Relaxed structures: R-3c ScBO3(10-11) on P63mc AlN(11-20)

2 cells of ScBO3(10-11) on 2 of AlN(11-20), with [1-210] along [0001]; the film is strained by +4.4% and +2.0% in the plane and −1.7% along its normal. The learned potential PET-MAD placed the film on the substrate, for up to three pairs of terminations. DFT then relaxed up to 6 Å on each side of the interface, with the rest of the substrate held and the rest of the film rigid, and the same atoms of each slab alone.

The interface (48 Al, 20 B, 48 N, 60 O and 20 Sc atoms), relaxed in r2SCAN+rVV10:
196
Lattice="4.9718 0 0 0 10.7442 0 0 0 51.2" pbc="T T F"
N 3.107 0.896 6.834
N 0.623 4.478 6.835
N 3.107 6.269 6.834
N 0.623 9.85 6.835
Al 4.869 0.734 7.005
Al 2.385 4.64 7.002
Al 4.869 6.106 7.005
Al 2.385 10.012 7.002
Al 2.488 1.804 8.317
Al 0.001 3.568 8.316
Al 2.488 7.176 8.317
Al 0.001 8.94 8.316
N 0.591 1.79 8.354
N 3.077 3.582 8.352
N 0.591 7.162 8.354
N 3.077 8.954 8.352
N 3.063 0.905 9.91
Al 4.963 0.891 9.929
N 0.577 4.468 9.909
Al 2.478 4.482 9.928
N 3.063 6.277 9.91
Al 4.963 6.263 9.929
N 0.577 9.84 9.909
Al 2.478 9.854 9.928
N 0.582 1.79 11.462
Al 2.478 1.794 11.464
N 3.068 3.582 11.462
Al 4.963 3.579 11.464
N 0.582 7.162 11.462
Al 2.478 7.166 11.464
N 3.068 8.954 11.462
Al 4.963 8.951 11.464
N 3.066 0.895 13.011
Al 4.963 0.895 13.011
N 0.58 4.477 13.011
Al 2.478 4.477 13.011
N 3.066 6.267 13.011
Al 4.963 6.267 13.011
N 0.58 9.849 13.011
Al 2.478 9.849 13.011
N 0.58 1.791 14.561
Al 2.478 1.791 14.561
N 3.066 3.581 14.561
Al 4.963 3.581 14.561
N 0.58 7.163 14.561
Al 2.478 7.163 14.561
N 3.066 8.954 14.561
Al 4.963 8.954 14.561
N 3.066 0.895 16.112
Al 4.963 0.895 16.112
N 0.58 4.477 16.112
Al 2.478 4.477 16.112
N 3.066 6.267 16.112
Al 4.963 6.267 16.112
N 0.58 9.849 16.112
Al 2.478 9.849 16.112
N 0.58 1.791 17.663
Al 2.478 1.791 17.663
N 3.066 3.581 17.663
Al 4.963 3.581 17.663
N 0.58 7.163 17.663
Al 2.478 7.163 17.663
N 3.066 8.954 17.663
Al 4.963 8.954 17.663
N 3.076 0.881 19.19
Al 4.97 0.878 19.217
N 0.587 4.493 19.179
Al 2.479 4.486 19.198
N 3.062 6.28 19.233
Al 4.964 6.285 19.232
N 0.578 9.833 19.246
Al 2.48 9.837 19.234
Al 2.498 1.768 20.726
Al 0.006 3.564 20.69
N 3.083 3.568 20.727
N 0.597 1.766 20.777
N 0.568 7.181 20.808
Al 2.468 7.185 20.785
N 3.055 8.967 20.804
Al 4.954 8.97 20.835
N 0.621 4.517 22.163
N 3.106 0.864 22.259
Al 2.499 4.507 22.255
N 3.042 6.282 22.35
Al 0.025 0.869 22.379
Al 4.933 6.28 22.353
Al 2.483 9.815 22.426
N 0.573 9.809 22.458
Al 2.492 1.898 23.64
Al 0.071 3.537 23.607
N 3.169 3.607 23.764
N 0.661 1.843 23.868
Al 2.374 7.211 23.853
N 3.036 8.88 23.925
N 0.487 7.093 24.017
Al 4.852 8.966 24.037
O 0.449 4.658 24.893
O 2.788 1.041 25.114
B 0.659 6.065 25.208
O 2.281 6.167 25.414
O 4.71 10.344 25.502
Sc 3.455 4.478 25.623
B 3.417 0.053 25.814
Sc 0.926 1.171 26.104
O 4.808 6.179 26.409
O 4.522 2.744 26.622
O 1.534 8.344 26.551
Sc 3.233 7.396 26.955
O 2.751 10.651 26.987
O 2.463 3.557 27.409
B 3.776 3.147 27.688
B 0.964 8.631 27.718
O 4.556 8.677 27.846
O 0.331 0.691 28.44
O 2.788 6.063 28.503
Sc 1.14 4.712 28.686
Sc 3.54 10.225 28.77
O 4.382 3.462 28.887
O 1.788 8.789 28.855
B 1.04 1.036 29.558
O 2.437 1.14 29.573
B 3.565 6.335 29.626
O 4.952 6.304 29.582
O 1.809 3.858 30.45
O 4.295 9.23 30.45
Sc 3.577 2.57 30.611
Sc 1.091 7.942 30.611
O 0.375 1.277 30.773
O 2.861 6.649 30.773
B 1.091 4.185 31.59
O 4.67 4.187 31.589
O 2.184 9.559 31.589
B 3.577 9.557 31.59
O 2.859 1.727 32.408
O 0.373 7.099 32.408
Sc 1.093 0.433 32.569
Sc 3.579 5.805 32.569
O 1.808 4.515 32.729
O 4.294 9.887 32.729
O 0 2.049 33.548
B 3.579 2.051 33.548
B 1.093 7.423 33.548
O 2.486 7.421 33.548
O 4.295 4.957 34.366
O 1.809 10.329 34.366
Sc 1.091 3.669 34.527
Sc 3.577 9.041 34.527
O 2.861 2.376 34.688
O 0.375 7.748 34.688
O 2.184 5.286 35.505
B 3.577 5.284 35.505
B 1.091 10.656 35.505
O 4.67 10.658 35.505
O 0.373 2.825 36.324
O 2.859 8.197 36.324
Sc 3.579 1.531 36.485
Sc 1.093 6.903 36.485
O 1.808 0.242 36.645
O 4.294 5.614 36.645
B 1.093 3.15 37.464
O 2.486 3.148 37.464
O 0 8.52 37.464
B 3.579 8.522 37.464
O 4.295 0.684 38.281
O 1.809 6.056 38.281
Sc 3.577 4.767 38.443
Sc 1.091 10.14 38.443
O 0.375 3.475 38.604
O 2.861 8.847 38.604
O 2.183 0.972 39.44
B 3.567 0.994 39.401
O 4.671 6.343 39.447
B 1.091 6.361 39.431
O 2.86 3.755 40.057
O 0.374 9.235 40.232
Sc 1.091 2.587 40.405
O 4.29 1.321 40.543
Sc 3.563 7.99 40.471
O 1.807 6.662 40.582
B 3.485 4.083 41.223
O 4.849 4.066 41.421
B 1.012 9.598 41.432
O 2.416 9.554 41.493
Sc 3.62 0.407 42.219
O 4.281 7.062 42.216
O 1.793 1.697 42.274
O 2.619 4.345 42.255
Sc 1.005 5.835 42.376
O 0.23 10.015 42.453
B 3.624 6.441 43.279
O 4.654 1.968 43.444
B 1.085 2.14 43.391
O 2.327 6.648 43.562
Sc 3.513 3.613 43.88
O 4.413 5.459 43.914
O 1.734 2.83 44.37

The strained slab of R-3c ScBO3(10-11) alone (20 B, 60 O and 20 Sc atoms), relaxed in r2SCAN+rVV10:
100
Lattice="4.9718 0 0 0 10.7442 0 0 0 33.6" pbc="T T F"
O 0.504 4.432 6.966
O 2.78 1.829 7.426
Sc 3.678 3.675 7.428
O 4.875 0.648 7.77
B 1.147 5.136 7.943
O 2.551 5.317 7.89
B 3.576 0.848 8.056
Sc 1.227 1.469 8.948
O 1.997 8.006 8.879
O 2.916 0.226 9.118
O 4.568 2.95 9.063
O 0.438 5.589 9.054
Sc 3.579 6.876 9.1
O 4.779 8.48 9.835
O 2.34 3.233 9.908
B 1.212 8.434 9.897
B 3.707 3.215 10.097
O 0.422 0.634 10.745
O 2.911 5.971 10.784
Sc 1.134 4.712 10.928
Sc 3.638 10.045 10.857
O 1.85 8.802 11.094
O 4.337 3.539 11.263
B 1.138 0.931 11.896
O 2.53 0.952 11.881
O 0.046 6.323 11.886
B 3.632 6.297 11.926
O 1.853 3.816 12.725
O 4.339 9.188 12.725
Sc 3.621 2.527 12.886
Sc 1.135 7.899 12.886
O 0.419 1.235 13.047
O 2.905 6.607 13.047
B 1.135 4.143 13.864
O 4.714 4.144 13.864
O 2.228 9.517 13.864
B 3.621 9.515 13.864
O 2.903 1.684 14.683
O 0.417 7.056 14.683
Sc 1.138 0.39 14.844
Sc 3.624 5.762 14.844
O 1.852 4.472 15.004
O 4.338 9.844 15.004
O 0.044 2.007 15.823
B 3.623 2.008 15.823
B 1.137 7.38 15.823
O 2.53 7.379 15.823
O 4.339 4.914 16.641
O 1.853 10.287 16.641
Sc 1.135 3.626 16.802
Sc 3.621 8.998 16.802
O 2.905 2.333 16.963
O 0.419 7.706 16.963
O 2.228 5.243 17.78
B 3.621 5.241 17.78
B 1.135 10.614 17.78
O 4.714 10.615 17.78
O 0.417 2.783 18.599
O 2.903 8.155 18.599
Sc 3.624 1.489 18.76
Sc 1.138 6.861 18.76
O 1.852 0.199 18.92
O 4.338 5.571 18.92
B 1.137 3.107 19.739
O 2.53 3.105 19.738
O 0.044 8.478 19.738
B 3.623 8.479 19.739
O 4.339 0.641 20.556
O 1.853 6.013 20.556
Sc 3.621 4.725 20.717
Sc 1.135 10.097 20.717
O 0.419 3.432 20.879
O 2.905 8.804 20.879
O 2.227 0.929 21.714
B 3.611 0.952 21.676
B 1.136 6.319 21.706
O 4.715 6.3 21.722
O 2.905 3.712 22.331
O 0.419 9.192 22.507
Sc 1.135 2.544 22.68
Sc 3.608 7.948 22.746
O 4.334 1.278 22.818
O 1.851 6.619 22.857
B 3.53 4.041 23.498
O 4.894 4.023 23.695
B 1.056 9.555 23.707
O 2.46 9.511 23.768
Sc 3.664 0.365 24.493
O 1.838 1.654 24.549
O 2.663 4.303 24.529
O 4.325 7.019 24.491
Sc 1.049 5.792 24.651
O 0.274 9.973 24.727
B 3.668 6.399 25.554
O 4.698 1.925 25.719
B 1.129 2.097 25.666
O 2.371 6.605 25.837
Sc 3.557 3.57 26.155
O 4.457 5.417 26.189
O 1.778 2.787 26.645
